Relaxed crystal structures

Hg7Tl2 (P-31m), relaxed in r2SCAN+rVV10:
{"group": "P-31m", "cell": {"a": 5.92, "c": 7.713}, "sites": [["Hg", "1a", 0, 0, 0], ["Hg", "6k", 0.3289, 0, 0.3408], ["Tl", "2c", "1/3", "2/3", 0]]}

Hg7Tl5 (C2/m), relaxed in r2SCAN+rVV10:
{"group": "C2/m", "cell": {"a": 15.185, "b": 4.054, "c": 12.014, "beta": 120.24}, "sites": [["Hg", "2a", 0, 0, 0], ["Hg", "4i", 0.0759, 0, 0.7468], ["Hg", "4i", 0.1679, 0, 0.4902], ["Hg", "4i", 0.4158, 0, 0.7487], ["Tl", "2d", 0, 0.5, 0.5], ["Tl", "4i", 0.2533, 0, 0.2579], ["Tl", "4i", 0.343, 0, 0.0098]]}

Hg2Tl7 (P-3m1), relaxed in r2SCAN+rVV10:
{"group": "P-3m1", "cell": {"a": 5.445, "c": 9.906}, "sites": [["Hg", "2d", "1/3", "2/3", 0.162], ["Tl", "1a", 0, 0, 0], ["Tl", "2c", 0, 0, 0.3316], ["Tl", "2d", "1/3", "2/3", 0.4824], ["Tl", "2d", "1/3", "2/3", 0.8337]]}

Hg6Tl (P4/mmm), relaxed in r2SCAN+rVV10:
{"group": "P4/mmm", "cell": {"a": 4.5, "c": 9.327}, "sites": [["Hg", "1a", 0, 0, 0], ["Hg", "1d", 0.5, 0.5, 0.5], ["Hg", "4i", 0, 0.5, 0.2235], ["Tl", "1b", 0, 0, 0.5]]}

Hg6Tl (R-3), relaxed in r2SCAN+rVV10:
{"group": "R-3", "cell": {"a": 8.721, "c": 8.213}, "sites": [["Tl", "3a", 0, 0, 0], ["Hg", "18f", 0.4304, 0.1394, -0.0049]]}

Hg5Tl7 (C2/m), relaxed in r2SCAN+rVV10:
{"group": "C2/m", "cell": {"a": 11.496, "b": 5.201, "c": 10.949, "beta": 88.93}, "sites": [["Hg", "2a", 0, 0, 0], ["Hg", "4i", 0.1585, 0, 0.2333], ["Hg", "4i", 0.3119, 0, 0.4764], ["Tl", "2c", 0, 0, 0.5], ["Tl", "4i", 0.1755, 0, 0.7563], ["Tl", "4i", 0.3461, 0, 0.0164], ["Tl", "4i", 0.4846, 0, 0.7197]]}

Hg2Tl7 (C2/m), relaxed in r2SCAN+rVV10:
{"group": "C2/m", "cell": {"a": 12.351, "b": 3.794, "c": 11.181, "beta": 105.43}, "sites": [["Tl", "2a", 0, 0, 0], ["Tl", "4i", 0.3285, 0, 0.1186], ["Hg", "4i", 0.6563, 0, 0.21], ["Tl", "4i", 0.0157, 0, 0.3418], ["Tl", "4i", 0.3204, 0, 0.4236]]}

Tl (Fm-3m), no spin, relaxed in r2SCAN+rVV10:
{"group": "Fm-3m", "cell": {"a": 4.864}, "sites": [["Tl", "4a", 0, 0, 0]]}

Tl (Im-3m), no spin, relaxed in r2SCAN+rVV10:
{"group": "Im-3m", "cell": {"a": 3.872}, "sites": [["Tl", "2a", 0, 0, 0]]}

HgTl6 (R-3), relaxed in r2SCAN+rVV10:
{"group": "R-3", "cell": {"a": 9.05, "c": 8.336}, "sites": [["Hg", "3a", 0, 0, 0], ["Tl", "18f", 0.4272, 0.1459, 0.002]]}
